Relaxed structures from a DFT study of the (312) twin boundary in rutile SnO2

They can include metastable forms and reference structures, such as a clean host or a free molecule. Learned potentials proposed many of the starting structures, and made any amorphous part.

One form of the boundary (108 O and 54 Sn atoms), relaxed in r2SCAN:
162
Lattice="7.4533 0 0 2.7489 8.8729 0 1.9062 0.904 29.6965" pbc="T T T"
Sn 1.374 4.436 0
Sn 5.101 4.436 0
O 8.113 2.513 0.208
O 3.925 8.515 0.427
O 3.234 3.857 0.667
O 3.748 0.98 0.848
Sn 5.785 7.933 1.106
Sn 9.52 7.937 1.119
O 5.114 5.992 1.368
O 5.592 3.116 1.504
O 7.65 7.322 1.734
O 8.137 4.466 1.95
Sn 3.72 2.541 2.174
Sn 7.438 2.534 2.156
O 6.748 0.626 2.466
O 2.565 6.627 2.653
O 1.834 1.955 2.773
O 5.08 7.997 3.053
Sn 4.442 6.05 3.329
Sn 8.147 6.034 3.275
O 3.818 4.089 3.533
O 4.194 1.254 3.699
O 6.309 5.458 4.019
O 6.748 2.604 4.161
Sn 2.266 0.711 4.374
Sn 6.007 0.715 4.419
O 7.983 7.697 4.492
O 8.692 4.793 4.829
O 3.121 9.001 5.109
O 3.804 6.037 5.271
Sn 3.088 4.024 5.446
Sn 6.863 4.088 5.505
O 2.361 2.233 5.589
O 5.398 8.211 5.873
Sn 7.262 7.662 6.376
O 5.333 0.723 6.463
O 5.08 3.689 6.459
Sn 3.537 7.632 6.574
O 6.798 5.717 6.883
O 9.119 6.938 6.878
O 7.885 3.374 7.123
O 2.909 4.577 7.388
Sn 8.545 5.232 7.94
O 3.075 1.985 8.22
Sn 4.787 4.696 8.208
O 6.767 8.161 8.244
O 4.208 6.613 8.297
O 3.231 8.951 8.304
Sn 4.829 1.212 8.449
Sn 1.118 2.008 8.599
O 6.462 2.343 9.221
O 8.766 3.896 9.406
O 8.764 6.643 9.446
O 6.372 5.29 9.493
Sn 3.146 7.42 9.881
O 4.345 3.691 9.998
Sn 6.862 7.273 10.034
O 4.809 0.375 10.307
O 5.019 7.849 10.645
O 1.8 1.852 10.726
Sn 6.264 3.72 10.908
Sn 2.463 3.789 11.025
O 3.124 5.791 11.21
O 10.124 8.679 11.405
O 8.051 4.287 11.818
O 7.564 7.241 11.95
Sn 4.548 9.234 12.101
Sn 8.265 9.178 12.169
O 6.154 2.262 12.326
O 5.71 5.132 12.407
O 3.654 0.897 12.834
O 3.243 3.752 12.904
Sn 3.869 5.729 13.118
Sn 7.54 5.65 13.239
O 4.513 7.664 13.447
O 1.283 1.685 13.611
O 9.447 6.223 13.887
O 9.002 9.141 14.063
Sn 3.143 2.232 14.31
Sn 6.887 2.221 14.304
O 7.506 4.15 14.635
O 7.086 7.012 14.733
O 5.023 2.765 14.964
O 4.603 5.627 15.061
Sn 8.965 7.545 15.387
Sn 5.222 7.556 15.392
O 3.106 0.636 15.634
O 2.661 3.554 15.81
O 10.825 8.092 16.086
O 7.595 2.113 16.249
Sn 4.569 4.127 16.457
Sn 8.24 4.048 16.579
O 8.865 6.025 16.793
O 8.455 8.88 16.862
O 6.398 4.645 17.29
O 5.954 7.515 17.371
Sn 3.844 0.599 17.528
Sn 7.56 0.543 17.595
O 4.544 2.536 17.746
O 4.057 5.489 17.879
O 1.985 1.098 18.292
O 8.984 3.986 18.487
Sn 9.645 5.988 18.671
Sn 5.844 6.057 18.788
O 10.309 7.925 18.97
O 7.089 1.927 19.051
O 7.3 9.402 19.389
Sn 5.246 2.504 19.662
O 7.763 6.086 19.699
Sn 8.962 2.357 19.815
O 5.737 4.487 20.204
O 3.345 3.134 20.251
O 3.342 5.881 20.29
O 5.646 7.434 20.475
Sn 10.991 7.769 21.097
Sn 7.28 8.565 21.248
O 8.877 0.826 21.393
O 7.9 3.164 21.4
O 5.342 1.616 21.453
Sn 7.321 5.081 21.489
O 9.034 7.792 21.477
Sn 3.563 4.545 21.756
O 9.199 5.2 22.309
O 4.223 6.403 22.573
O 2.989 2.839 22.819
O 5.311 4.06 22.813
Sn 8.571 2.145 23.122
O 7.028 6.088 23.237
O 6.775 9.054 23.234
Sn 4.847 2.115 23.321
O 6.711 1.566 23.823
O 9.747 7.544 24.107
Sn 5.245 5.689 24.192
Sn 9.02 5.753 24.25
O 8.304 3.739 24.426
O 8.988 0.776 24.587
O 3.416 4.984 24.867
O 4.126 2.08 25.204
Sn 6.101 9.061 25.277
Sn 9.843 9.066 25.322
O 5.36 7.173 25.536
O 5.8 4.319 25.677
O 7.915 8.523 25.998
O 8.291 5.688 26.164
Sn 3.962 3.743 26.421
Sn 7.666 3.727 26.367
O 7.028 1.78 26.644
O 10.274 7.822 26.923
O 9.544 3.15 27.044
O 5.36 9.151 27.231
Sn 4.671 7.243 27.54
Sn 8.388 7.236 27.522
O 3.971 5.311 27.747
O 4.458 2.455 27.963
O 6.516 6.661 28.193
O 6.995 3.785 28.328
Sn 2.588 1.84 28.578
Sn 6.324 1.844 28.59
O 8.361 8.797 28.849
O 8.874 5.92 29.029
O 8.183 1.262 29.27
O 3.995 7.264 29.488

One form of the boundary (108 O and 54 Sn atoms), relaxed in r2SCAN:
162
Lattice="7.4533 0 0 2.7489 8.8729 0 2.7068 -3.3784 30.3236" pbc="T T T"
O 6.122 6.603 0.156
O 6.577 3.706 0.257
Sn 2.214 1.691 0.5
Sn 5.931 1.774 0.581
O 8.025 8.702 0.858
O 8.494 5.854 1.009
O 7.794 1.189 1.212
O 3.561 7.207 1.376
Sn 6.619 5.275 1.646
Sn 2.906 5.306 1.693
O 2.319 3.321 1.781
O 2.682 0.438 2.071
O 4.763 4.726 2.391
O 5.211 1.811 2.505
Sn 0.776 -0.166 2.732
Sn 4.536 -0.137 2.807
O 7.172 3.87 3.026
O 6.522 6.839 3.007
O 9.132 8.182 3.549
Sn 1.629 3.268 3.639
O 2.209 5.289 3.663
Sn 5.32 3.38 3.829
O 8.318 1.374 4.001
O 3.967 7.328 4.25
O 3.47 2.858 4.572
O 3.799 -0.035 4.753
Sn 5.769 6.901 4.989
Sn 9.611 6.873 5.153
O 5.785 1.996 5.26
O 5.713 4.808 5.297
O 8.436 3.34 5.466
O 7.656 6.504 5.545
Sn 7.582 1.514 5.958
Sn 3.933 1.52 6.069
Sn 7.444 4.65 6.445
O 7.227 -0.409 6.54
O 2.026 0.982 6.535
O 9.486 5.53 6.841
O 4.844 6.91 6.854
O 7.383 2.814 7.61
O 4.75 1.33 7.819
Sn 1.497 -0.255 8.004
O 7.09 5.53 8.157
O 4.284 4.112 8.327
Sn 5.151 5.809 8.655
Sn 8.995 5.972 8.723
O 5.797 7.845 8.958
O 2.372 1.8 9.071
O 3.348 6.795 9.166
O 7.589 0.473 9.347
Sn 4.259 2.435 9.474
Sn 8.035 2.499 9.586
O 8.905 4.4 9.913
O 8.375 7.314 10.09
O 6.202 3.02 10.261
O 5.773 5.899 10.61
Sn 3.713 -1.024 10.833
Sn 7.423 -0.959 10.865
O 4.433 0.898 10.952
O 3.886 3.707 11.199
O 1.846 -0.45 11.517
O 8.688 2.443 11.632
Sn 5.752 4.297 11.851
Sn 9.507 4.294 11.898
O 10.194 6.27 12.089
O 6.921 0.324 12.324
O 7.638 4.926 12.529
O 4.423 -1.063 12.739
Sn 5.051 0.899 12.936
Sn 8.794 0.902 12.977
O 5.78 2.792 13.213
O 5.28 5.637 13.402
O 3.21 1.477 13.608
O 10.176 4.318 13.843
Sn 7.147 6.217 14.072
Sn 10.882 6.249 14.057
O 8.803 -0.685 14.312
O 8.314 2.176 14.512
O 9.015 6.824 14.733
O 5.743 0.828 14.899
Sn 2.728 2.747 15.162
Sn 6.455 2.747 15.162
O 7.166 4.666 15.424
O 3.894 -1.329 15.59
O 4.595 3.318 15.811
O 4.106 6.179 16.012
Sn 2.027 -0.755 16.267
Sn 5.762 -0.722 16.252
O 2.734 1.176 16.481
O 9.699 4.017 16.716
O 7.629 -0.143 16.922
O 7.129 2.703 17.11
Sn 4.115 4.593 17.346
Sn 7.858 4.595 17.387
O 8.486 6.558 17.584
O 5.271 0.568 17.795
O 5.988 5.171 17.999
O 2.715 -0.775 18.235
Sn 3.402 1.2 18.425
Sn 7.157 1.197 18.472
O 4.221 3.051 18.692
O 11.063 5.945 18.806
O 9.023 1.787 19.125
O 8.476 4.596 19.372
Sn 5.486 6.454 19.459
Sn 9.196 6.519 19.491
O 7.136 -0.405 19.714
O 6.707 2.474 20.063
O 4.534 -1.819 20.233
O 4.005 1.094 20.411
Sn 4.874 2.995 20.737
Sn 8.65 3.059 20.85
O 5.32 5.022 20.976
O 9.561 -1.3 21.157
O 10.537 3.695 21.253
O 7.112 -2.35 21.365
Sn 3.914 -0.477 21.601
Sn 7.758 -0.315 21.668
O 8.625 1.383 21.997
O 5.819 -0.035 22.166
Sn 11.412 5.749 22.32
O 8.159 4.164 22.505
O 5.526 2.68 22.714
O 8.065 -1.415 23.469
O 3.423 -0.036 23.482
O 10.883 4.513 23.788
O 5.682 5.904 23.783
Sn 5.465 0.845 23.879
Sn 8.976 3.975 24.254
Sn 5.327 3.98 24.365
O 5.253 -1.009 24.778
O 4.473 2.155 24.857
O 7.196 0.687 25.027
O 7.124 3.499 25.064
Sn 3.298 -1.379 25.17
Sn 7.14 -1.407 25.335
O 9.11 5.53 25.57
O 9.439 2.636 25.752
O 8.942 -1.834 26.074
O 4.591 4.12 26.322
Sn 7.589 2.115 26.494
O 10.7 0.206 26.66
Sn 11.28 2.226 26.685
O 3.777 -2.687 26.775
O 6.387 -1.345 27.317
O 5.737 1.625 27.297
Sn 8.373 5.632 27.516
Sn 12.133 5.661 27.591
O 7.698 3.684 27.819
O 8.146 0.769 27.933
O 10.227 5.056 28.253
O 10.59 2.174 28.542
Sn 10.003 0.189 28.631
Sn 6.29 0.22 28.678
O 9.348 -1.712 28.947
O 5.115 4.305 29.111
O 4.416 -0.36 29.314
O 4.885 -3.207 29.466
Sn 6.978 3.721 29.742
Sn 10.695 3.804 29.823
O 6.332 1.788 30.067
O 6.787 -1.109 30.167

One form of the boundary (108 O and 54 Sn atoms), relaxed in r2SCAN:
162
Lattice="7.4533 0 0 2.7489 8.8729 0 -1.7513 4.1772 30.0969" pbc="T T T"
O 4.757 2.097 0.115
O 7.983 8.091 0.248
Sn 7.317 6.157 0.498
Sn 3.58 6.213 0.574
O 6.629 4.235 0.777
O 7.119 1.35 0.949
O 1.715 5.613 1.206
O 2.186 2.766 1.433
Sn 5.248 0.743 1.593
Sn 1.505 0.843 1.709
O 3.596 7.777 1.949
O 4.076 4.877 2.069
O 6.118 9.134 2.341
O 6.62 6.245 2.444
Sn 5.949 4.339 2.723
Sn 2.191 4.336 2.773
O 5.339 2.356 2.894
O 8.463 8.383 3.163
O 7.776 3.743 3.448
O 0.81 0.906 3.694
Sn 6.585 7.747 3.816
Sn 2.897 7.821 3.912
O 2.16 5.902 4.046
O 2.698 2.963 4.225
O 4.76 7.195 4.589
Sn 4.593 2.357 4.725
O 5.231 4.344 4.662
Sn 0.791 2.474 5.016
O 6.626 9.327 5.134
O 7.058 6.445 5.335
O 2.263 7.949 5.793
O 6.413 2.169 5.862
Sn 1.508 6.141 6.024
Sn 5.274 5.802 6.136
O 1.034 4.149 6.263
O 4.017 2.538 6.627
O 3.372 5.268 6.639
O 1.618 1.718 6.798
Sn 5.971 9.393 7.049
O 5.314 7.503 7.438
Sn 2.5 3.6 7.516
Sn 5.72 2.584 7.831
O 6.127 4.59 7.832
O 7.857 9.433 7.831
O 8.16 6.427 7.858
O 3.986 3.165 8.897
O 3.324 6.139 9.143
Sn 8.354 7.916 9.063
O 5.324 9.537 9.115
Sn 4.344 7.754 9.234
O 1.655 4.031 9.324
O 6.701 2.625 9.642
O 2.629 8.768 9.568
Sn 7.247 4.65 9.809
Sn 3.528 4.515 10.288
O 7.918 6.519 10.447
O 7.698 9.276 10.555
O 5.492 5.117 10.754
O 5.108 7.897 11.093
Sn 5.82 9.849 11.14
Sn 2.047 9.974 11.156
O 3.647 2.909 11.538
O 3.928 10.482 11.755
O 0.62 4.45 11.928
O 3.166 5.745 11.862
Sn 1.272 6.362 12.344
Sn 5.067 6.322 12.41
O 2.036 8.326 12.483
O 6.247 2.332 12.696
O 6.91 6.926 13.051
O 6.438 9.788 13.145
Sn 0.674 2.946 13.311
Sn 4.382 2.822 13.468
O 5.106 4.742 13.688
O 4.553 7.666 13.888
O 2.523 3.467 14.069
O 1.971 6.377 14.273
Sn 2.679 8.313 14.447
Sn 6.422 8.265 14.526
O 3.401 10.246 14.67
O 0.166 4.185 14.906
O 8.285 8.865 15.191
O 5.05 2.804 15.426
Sn 2.029 4.785 15.571
Sn 5.772 4.737 15.65
O 6.48 6.673 15.824
O 5.928 9.583 16.028
O 3.898 5.384 16.209
O 3.344 8.308 16.409
Sn 4.069 10.228 16.629
Sn 7.777 10.104 16.786
O 2.013 3.262 16.952
O 1.541 6.124 17.046
O 2.204 10.718 17.401
O 6.415 4.724 17.614
Sn 3.383 6.728 17.687
Sn 7.179 6.688 17.753
O 5.285 7.305 18.235
O 7.831 8.6 18.169
O 4.523 2.568 18.342
O 4.804 10.141 18.559
Sn 6.404 3.076 18.941
Sn 2.631 3.201 18.957
O 3.343 5.153 19.004
O 2.959 7.933 19.343
O 0.752 3.774 19.542
O 0.533 6.532 19.65
Sn 4.923 8.535 19.808
Sn 1.204 8.4 20.288
O 5.822 4.282 20.529
O 1.75 10.425 20.455
O 6.796 9.019 20.773
Sn 4.107 5.296 20.863
O 3.127 3.513 20.982
Sn 0.097 5.134 21.034
O 5.127 6.911 20.954
O 4.465 9.885 21.2
O 0.291 6.623 22.238
O 0.594 3.617 22.266
O 2.324 8.461 22.265
Sn 2.731 10.466 22.266
Sn 5.951 9.45 22.581
O 3.136 5.547 22.659
Sn 2.48 3.657 23.048
O 6.833 11.332 23.298
O 5.078 7.782 23.458
O 4.433 10.512 23.47
O 7.417 8.901 23.834
Sn 3.176 7.248 23.961
Sn 6.943 6.909 24.073
O 2.037 10.882 24.234
O 6.188 5.101 24.304
O 1.393 6.605 24.762
O 1.825 3.723 24.962
Sn 7.66 10.576 25.08
O 3.22 8.706 25.435
Sn 3.858 10.693 25.372
O 3.691 5.855 25.507
O 5.753 10.088 25.872
O 6.291 7.149 26.051
Sn 5.554 5.229 26.185
Sn 1.866 5.303 26.281
O 7.641 12.144 26.403
O 0.675 9.307 26.649
O -0.012 4.667 26.934
O 3.112 10.694 27.203
Sn 6.26 8.714 27.324
Sn 2.501 8.711 27.374
O 1.831 6.805 27.653
O 2.333 3.916 27.756
O 4.375 8.173 28.028
O 4.855 5.273 28.147
Sn 6.946 12.207 28.388
Sn 3.202 12.307 28.504
O 6.265 10.284 28.664
O 6.736 7.437 28.891
O 1.332 11.701 29.148
O 1.822 8.815 29.32
Sn 4.871 6.837 29.522
Sn 1.134 6.893 29.599
O 0.468 4.96 29.849
O 3.694 10.953 29.982

One form of the boundary (104 O and 52 Sn atoms), relaxed in r2SCAN:
156
Lattice="7.4533 0 0 2.7489 8.8729 0 2.6482 0.5072 29.157" pbc="T T T"
Sn 1.374 4.436 0
Sn 5.101 4.436 0
O 8.148 2.495 0.251
O 3.927 8.509 0.432
O 3.234 3.837 0.646
O 3.74 0.971 0.864
Sn 5.789 7.924 1.107
Sn 9.502 7.949 1.105
O 5.089 6.003 1.332
O 5.594 3.123 1.514
O 7.647 7.318 1.742
O 8.156 4.482 1.95
Sn 3.722 2.525 2.17
Sn 7.447 2.565 2.191
O 6.729 0.654 2.454
O 2.561 6.644 2.617
O 1.845 2.018 2.937
O 5.077 8.021 3.035
Sn 8.182 6.034 3.308
Sn 4.427 6.069 3.272
O 3.75 4.103 3.435
O 4.167 1.349 3.835
O 6.297 5.485 3.927
O 6.78 2.635 4.168
Sn 6.058 0.76 4.428
Sn 2.273 0.693 4.451
O 8.028 7.75 4.485
O 8.675 4.682 4.806
O 10.615 8.945 5.084
O 3.745 5.968 5.175
Sn 3.088 3.963 5.345
Sn 6.592 4.186 5.499
O 5.475 8.157 5.806
O 2.369 2.126 6.052
O 4.831 3.545 6.186
Sn 7.348 7.712 6.395
O 5.531 0.779 6.516
Sn 3.622 7.474 6.536
O 6.777 5.815 6.745
O 9.145 6.764 6.797
O 7.705 3.431 7.022
Sn 8.338 5.182 7.956
O 4.147 6.3 8.048
O 3.528 8.919 8.037
Sn 8.748 1.964 8.056
O 6.828 8.41 8.206
Sn 5.279 1.345 8.514
O 2.195 3.746 8.634
O 7.034 2.171 9.189
O 8.993 6.562 9.337
O 6.826 5.204 9.401
Sn 3.467 7.128 9.675
O 4.701 2.967 9.768
Sn 7.146 7.212 9.89
O 5.276 0.217 10.149
O 2.208 1.642 10.225
O 5.311 7.652 10.448
Sn 2.866 3.531 10.625
Sn 6.544 3.569 10.657
O 3.578 5.469 10.894
O 10.472 8.427 11.201
O 8.46 4.097 11.384
Sn 2.116 0.223 11.8
O 7.871 7.105 11.792
Sn 8.649 9.004 12.01
O 6.547 2.086 12.116
O 6.091 4.905 12.181
O 3.985 0.74 12.523
O 3.571 3.552 12.591
Sn 4.234 5.503 12.849
Sn 7.967 5.427 12.925
O 4.874 7.454 13.162
O 1.632 1.522 13.306
O 9.835 6.033 13.594
O 9.366 8.955 13.884
Sn 3.505 2.068 14.007
Sn 7.242 2.049 14.081
O 7.929 3.959 14.339
O 7.48 6.752 14.477
O 5.37 2.628 14.68
O 4.921 5.421 14.818
Sn 5.608 7.332 15.076
Sn 9.345 7.312 15.15
O 3.485 0.425 15.273
O 3.015 3.347 15.563
O 11.219 7.858 15.851
O 7.976 1.926 15.995
Sn 4.884 3.953 16.232
Sn 8.617 3.877 16.308
O 9.279 5.828 16.566
O 8.865 8.64 16.634
O 6.759 4.475 16.976
O 6.303 7.294 17.041
Sn 4.201 0.376 17.147
O 4.98 2.275 17.365
Sn 10.734 9.157 17.357
O 4.39 5.283 17.773
O 2.378 0.953 17.956
O 9.273 3.912 18.263
Sn 6.307 5.811 18.5
Sn 9.985 5.849 18.532
O 7.539 1.728 18.709
O 10.643 7.739 18.932
O 7.575 9.163 19.008
Sn 5.704 2.169 19.267
O 8.149 6.414 19.389
Sn 9.383 2.252 19.482
O 3.857 2.819 19.821
O 6.024 4.176 19.756
O 5.817 7.209 19.968
O 10.655 5.634 20.523
Sn 7.571 8.035 20.643
O 6.022 0.971 20.951
O 9.323 0.461 21.12
O 8.703 3.08 21.109
Sn 4.102 7.416 21.101
Sn 4.513 4.198 21.201
O 5.145 5.949 22.135
O 3.705 2.617 22.36
O 6.073 3.565 22.412
Sn 9.228 1.906 22.621
O 7.32 8.602 22.641
Sn 5.503 1.668 22.762
O 8.019 5.835 22.971
O 10.482 7.254 23.105
O 7.376 1.223 23.351
Sn 6.258 5.194 23.658
Sn 9.762 5.417 23.812
O 9.105 3.412 23.982
O 2.236 0.435 24.073
O 4.175 4.698 24.351
O 4.823 1.63 24.672
Sn 6.792 8.62 24.729
Sn 10.578 8.687 24.706
O 6.071 6.745 24.989
O 6.553 3.895 25.23
O 8.683 8.031 25.322
O 9.1 5.277 25.722
Sn 4.669 3.346 25.849
Sn 8.424 3.311 25.885
O 7.773 1.359 26.122
O 11.005 7.362 26.22
O 10.289 2.736 26.54
O 6.121 8.726 26.703
Sn 5.403 6.815 26.966
Sn 9.129 6.855 26.987
O 4.694 4.898 27.207
O 5.203 2.062 27.415
O 7.257 6.258 27.643
O 7.761 3.378 27.825
Sn 3.349 1.431 28.052
Sn 7.061 1.457 28.05
O 9.11 8.409 28.293
O 9.616 5.543 28.511
O 8.923 0.871 28.725
O 4.702 6.885 28.906
